Relaxed structures: P42/mnm IrO2(110) on Pnnm PtGe2(101)

2 cells of IrO2(110) on 1 of PtGe2(101), with [001] along [010]; the film is strained by +2.3% and −1.6% in the plane and +0.6% along its normal. The learned potential PET-MAD placed the film on the substrate, for up to three pairs of terminations. DFT then relaxed up to 6 Å on each side of the interface, with the rest of the substrate held and the rest of the film rigid, and the same atoms of each slab alone.

The interface (20 Ge, 16 Ir, 32 O and 10 Pt atoms), relaxed in r2SCAN+rVV10:
78
Lattice="6.2158 0 0 0 6.4652 0 0 0 38.4" pbc="T T F"
Ge 0.83 1.388 6.9
Ge 2.301 4.624 6.897
Pt 3.066 2.34 7.255
Pt 0.062 5.572 7.255
Ge 3.967 0.017 7.37
Ge 5.377 3.249 7.367
Ge 2.303 3.183 9.428
Ge 0.808 6.415 9.434
Pt 3.123 0.797 9.77
Pt 6.203 4.026 9.77
Ge 5.404 1.696 10.164
Ge 3.921 4.928 10.162
Ge 2.319 1.815 11.954
Ge 0.789 5.048 11.954
Pt 0 2.671 12.391
Pt 3.108 5.904 12.391
Ge 5.427 0.295 12.828
Ge 3.897 3.527 12.828
Ge 2.363 0.483 14.607
Ge 0.782 3.703 14.563
Pt 0.049 1.363 15.034
Pt 3.079 4.563 14.975
Ge 5.4 5.407 15.39
Ge 3.94 2.258 15.45
Ge 0.877 2.223 17.227
Ge 2.129 5.339 17.212
Pt 6.036 6.253 17.536
Pt 3.196 3.171 17.727
Ge 3.675 0.714 17.841
Ge 5.534 3.882 18.328
O 0.031 0.405 19.579
O 3.196 0.357 19.58
O 1.568 2.343 20.632
Ir 0.008 3.605 20.648
Ir 3.128 3.584 20.628
O 1.581 4.849 20.641
Ir 1.589 0.366 20.776
Ir 4.718 0.366 20.833
O 4.687 2.335 20.753
O 4.677 4.862 20.79
O 0.065 0.352 22.022
O 3.141 0.364 22.019
O 0.055 3.543 22.738
O 3.142 3.583 22.698
Ir 1.599 3.575 23.941
Ir 4.71 3.574 23.933
O 1.602 5.551 23.95
O 4.711 5.552 23.946
Ir 0.052 0.341 23.958
Ir 3.155 0.341 23.953
O 1.604 1.596 23.959
O 4.709 1.595 23.953
O 0.047 3.575 25.172
O 3.155 3.575 25.172
O 0.047 0.335 25.897
O 3.155 0.335 25.897
Ir 1.6 0.336 27.132
Ir 4.708 0.336 27.132
O 1.601 2.311 27.14
O 4.709 2.311 27.14
Ir 0.046 3.569 27.136
Ir 3.154 3.569 27.136
O 1.6 4.824 27.139
O 4.708 4.824 27.139
O 0.046 0.323 28.348
O 3.154 0.323 28.348
O 0.045 3.576 29.083
O 3.153 3.576 29.083
Ir 0.046 0.35 30.26
Ir 3.154 0.35 30.26
Ir 1.6 3.582 30.349
Ir 4.708 3.582 30.349
O 1.601 1.594 30.397
O 4.709 1.594 30.397
O 1.601 5.568 30.389
O 4.709 5.568 30.389
O 0.046 3.583 31.511
O 3.154 3.583 31.511

The slab of Pnnm PtGe2(101) alone (20 Ge and 10 Pt atoms), relaxed in r2SCAN+rVV10:
30
Lattice="6.2158 0 0 0 6.4652 0 0 0 25.6" pbc="T T F"
Ge 0.83 1.388 7.302
Ge 2.301 4.624 7.299
Pt 3.066 2.34 7.657
Pt 0.062 5.572 7.657
Ge 3.967 0.017 7.772
Ge 5.377 3.249 7.77
Ge 2.303 3.183 9.83
Ge 0.808 6.415 9.836
Pt 3.123 0.797 10.172
Pt 6.203 4.026 10.172
Ge 5.404 1.696 10.566
Ge 3.921 4.928 10.565
Ge 2.319 1.815 12.356
Ge 0.789 5.048 12.356
Pt 0 2.671 12.793
Pt 3.108 5.904 12.793
Ge 5.427 0.295 13.23
Ge 3.897 3.527 13.23
Ge 2.3 0.42 15.011
Ge 0.805 3.653 15.012
Pt 0.009 1.316 15.417
Pt 3.097 4.549 15.417
Ge 3.9 2.163 15.762
Ge 5.422 5.395 15.763
Ge 0.841 2.043 17.82
Ge 2.264 5.275 17.819
Pt 3.155 2.942 17.964
Pt 6.166 6.176 17.965
Ge 3.925 0.652 18.321
Ge 5.397 3.885 18.321

The strained slab of P42/mnm IrO2(110) alone (16 Ir and 32 O atoms), relaxed in r2SCAN+rVV10:
48
Lattice="6.2158 0 0 0 6.4652 0 0 0 25.6" pbc="T T F"
O 0.045 0.322 6.832
O 3.153 0.322 6.832
Ir 1.599 0.324 8.009
Ir 4.707 0.324 8.009
O 1.598 2.306 7.986
O 4.706 2.306 7.985
O 1.599 4.806 7.991
O 4.706 4.806 7.991
Ir 0.044 3.557 8.089
Ir 3.152 3.557 8.089
O 0.045 0.32 9.256
O 3.153 0.32 9.257
O 0.045 3.525 9.993
O 3.153 3.525 9.993
Ir 0.044 0.308 11.2
Ir 3.152 0.309 11.2
O 1.598 1.56 11.208
O 4.706 1.56 11.208
Ir 1.599 3.541 11.211
Ir 4.707 3.541 11.211
O 1.598 5.521 11.196
O 4.706 5.521 11.196
O 0.045 3.543 12.438
O 3.153 3.543 12.438
O 0.045 0.303 13.163
O 3.153 0.303 13.163
Ir 1.598 0.303 14.398
Ir 4.706 0.303 14.398
O 1.599 2.279 14.406
O 4.707 2.279 14.406
Ir 0.045 3.536 14.402
Ir 3.153 3.536 14.402
O 1.598 4.791 14.405
O 4.706 4.791 14.405
O 0.044 0.291 15.614
O 3.152 0.291 15.614
O 0.044 3.544 16.349
O 3.152 3.544 16.349
Ir 0.045 0.317 17.526
Ir 3.153 0.317 17.526
Ir 1.599 3.549 17.615
Ir 4.706 3.549 17.615
O 1.599 1.562 17.663
O 4.707 1.562 17.663
O 1.599 5.535 17.655
O 4.707 5.535 17.655
O 0.044 3.55 18.777
O 3.152 3.55 18.777
